Relaxed structures: Sn(100) on Ta-ended TaN(0001) (ε-TaN structure)

The metal film is strained to fit the substrate, and the learned potential PET-MAD placed it. DFT then relaxed the substrate's upper half and the film's two nearest planes, with the rest of the film rigid.

The strained film alone (48 Sn atoms), relaxed in r2SCAN+rVV10:
48
Lattice="0 8.9876 0 -12.9725 4.4938 0 0 0 29.3792" pbc="T T F"
Sn -4.432 2.383 15.015
Sn -0.145 2.355 15.039
Sn -10.913 4.63 15.014
Sn -6.63 4.6 15.043
Sn -2.273 4.637 15.017
Sn -4.463 6.832 15.028
Sn -8.747 6.875 15.018
Sn -0.108 6.899 15.012
Sn -10.943 9.062 15.035
Sn -6.595 9.127 15.036
Sn -2.31 9.088 15.021
Sn -8.779 11.329 15.026
Sn -0.184 2.331 17.99
Sn -4.413 2.393 17.963
Sn -10.906 4.645 17.965
Sn -6.666 4.568 17.979
Sn -2.251 4.644 17.989
Sn -4.51 6.821 17.981
Sn -8.733 6.878 17.967
Sn -0.083 6.887 17.964
Sn -10.983 9.061 17.987
Sn -6.574 9.134 17.987
Sn -2.335 9.055 17.975
Sn -8.83 11.309 17.979
Sn -0.967 1.491 20.815
Sn -3.67 3.176 20.815
Sn -7.454 3.738 20.815
Sn -10.156 5.423 20.815
Sn -1.508 5.423 20.815
Sn -5.291 5.985 20.815
Sn -7.994 7.67 20.815
Sn -11.778 8.232 20.815
Sn -3.129 8.232 20.815
Sn -5.832 9.917 20.815
Sn -9.616 10.479 20.815
Sn -12.318 12.164 20.815
Sn -0.427 2.053 23.748
Sn -4.21 2.615 23.748
Sn -6.913 4.3 23.748
Sn -10.697 4.862 23.748
Sn -2.048 4.862 23.748
Sn -4.751 6.547 23.748
Sn -8.535 7.108 23.748
Sn -11.237 8.794 23.748
Sn -2.589 8.794 23.748
Sn -6.373 9.355 23.748
Sn -9.075 11.04 23.748
Sn -12.859 11.602 23.748

The substrate's slab alone (45 N and 45 Ta atoms), relaxed in r2SCAN+rVV10:
90
Lattice="0 8.9876 0 -12.9725 4.4938 0 0 0 29.3792" pbc="T T F"
Ta 0 0 5.5
N -0.967 1.674 5.515
N -3.561 2.819 5.515
N -11.04 4.494 5.515
Ta -7.784 4.494 5.5
N -5.851 4.494 5.515
Ta -2.595 4.494 5.5
N -0.662 4.494 5.515
N -8.75 6.168 5.515
N -3.561 6.168 5.515
N -11.345 7.313 5.515
N -6.156 7.313 5.515
N -0.967 7.313 5.515
Ta -10.378 8.987 5.5
N -8.445 8.987 5.515
Ta -5.189 8.987 5.5
N -3.256 8.987 5.515
N -11.345 10.662 5.515
N -6.156 10.662 5.515
N -8.75 11.807 5.515
Ta -2.595 1.498 6.701
Ta -5.189 2.996 6.701
Ta 0 2.996 6.701
Ta -10.378 5.992 6.701
Ta -5.189 5.992 6.701
Ta 0 5.992 6.701
Ta -7.784 7.49 6.701
Ta -2.595 7.49 6.701
Ta -7.784 10.486 6.701
Ta -10.378 11.983 6.701
Ta 0 0 8.281
N -1.019 1.765 8.281
N -3.613 2.729 8.281
N -10.935 4.494 8.281
Ta -7.784 4.494 8.281
N -5.746 4.494 8.281
Ta -2.595 4.494 8.281
N -0.557 4.494 8.281
N -8.802 6.259 8.281
N -3.613 6.259 8.281
N -11.397 7.223 8.281
N -6.208 7.223 8.281
N -1.019 7.223 8.281
Ta -10.378 8.988 8.281
N -8.34 8.988 8.281
Ta -5.189 8.988 8.281
N -3.151 8.988 8.281
N -11.397 10.752 8.281
N -6.208 10.752 8.281
N -8.802 11.717 8.281
Ta -2.595 1.498 9.713
Ta -5.189 2.995 9.713
Ta -0.001 2.995 9.713
Ta -10.378 5.992 9.713
Ta -5.189 5.992 9.713
Ta 0 5.992 9.713
Ta -7.784 7.489 9.713
Ta -2.595 7.489 9.713
Ta -7.784 10.486 9.713
Ta -10.379 11.983 9.713
Ta 0 0 11.212
N -1.015 1.757 11.165
N -3.61 2.737 11.166
N -10.943 4.494 11.166
Ta -7.783 4.494 11.212
N -5.754 4.494 11.166
Ta -2.594 4.494 11.212
N -0.565 4.494 11.166
N -8.798 6.251 11.165
N -3.609 6.251 11.165
N -11.393 7.23 11.166
N -6.204 7.23 11.166
N -1.015 7.23 11.166
Ta -10.378 8.987 11.212
N -8.349 8.988 11.166
Ta -5.189 8.987 11.212
N -3.16 8.988 11.166
N -11.393 10.745 11.165
N -6.204 10.745 11.165
N -8.799 11.724 11.166
Ta -2.595 1.5 12.582
Ta -5.19 2.997 12.582
Ta -0.001 2.996 12.582
Ta -10.378 5.993 12.582
Ta -5.189 5.993 12.582
Ta 0 5.993 12.582
Ta -7.785 7.49 12.582
Ta -2.596 7.49 12.582
Ta -7.784 10.487 12.582
Ta -10.379 11.984 12.582

The strained film alone (48 Sn atoms), relaxed in r2SCAN+rVV10:
48
Lattice="0 8.9876 0 -12.9725 4.4938 0 0 0 29.3792" pbc="T T F"
Sn -1.428 1.408 15.146
Sn -7.914 3.655 15.146
Sn -3.507 3.737 15.146
Sn -5.752 5.902 15.146
Sn -9.993 5.984 15.146
Sn -1.345 5.984 15.146
Sn -12.239 8.149 15.146
Sn -3.59 8.149 15.146
Sn -7.831 8.231 15.146
Sn -10.077 10.396 15.146
Sn -5.669 10.478 15.146
Sn -12.155 12.725 15.146
Sn -0.389 2.485 17.829
Sn -4.553 2.644 17.828
Sn -6.875 4.732 17.829
Sn -11.04 4.891 17.828
Sn -2.391 4.891 17.828
Sn -4.713 6.979 17.829
Sn -8.877 7.138 17.828
Sn -0.229 7.138 17.828
Sn -11.199 9.226 17.829
Sn -2.551 9.226 17.829
Sn -6.715 9.385 17.828
Sn -9.037 11.473 17.829
Sn -1.116 1.728 20.744
Sn -3.819 3.413 20.744
Sn -7.603 3.974 20.744
Sn -10.305 5.66 20.744
Sn -1.657 5.66 20.744
Sn -5.441 6.221 20.744
Sn -8.143 7.907 20.744
Sn -11.927 8.468 20.744
Sn -3.279 8.468 20.744
Sn -5.981 10.153 20.744
Sn -9.765 10.715 20.744
Sn -12.467 12.4 20.744
Sn -0.576 2.289 23.677
Sn -4.36 2.851 23.677
Sn -7.062 4.536 23.677
Sn -10.846 5.098 23.677
Sn -2.198 5.098 23.677
Sn -4.9 6.783 23.677
Sn -8.684 7.345 23.677
Sn -0.035 7.345 23.677
Sn -11.386 9.03 23.677
Sn -2.738 9.03 23.677
Sn -6.522 9.592 23.677
Sn -9.225 11.277 23.677
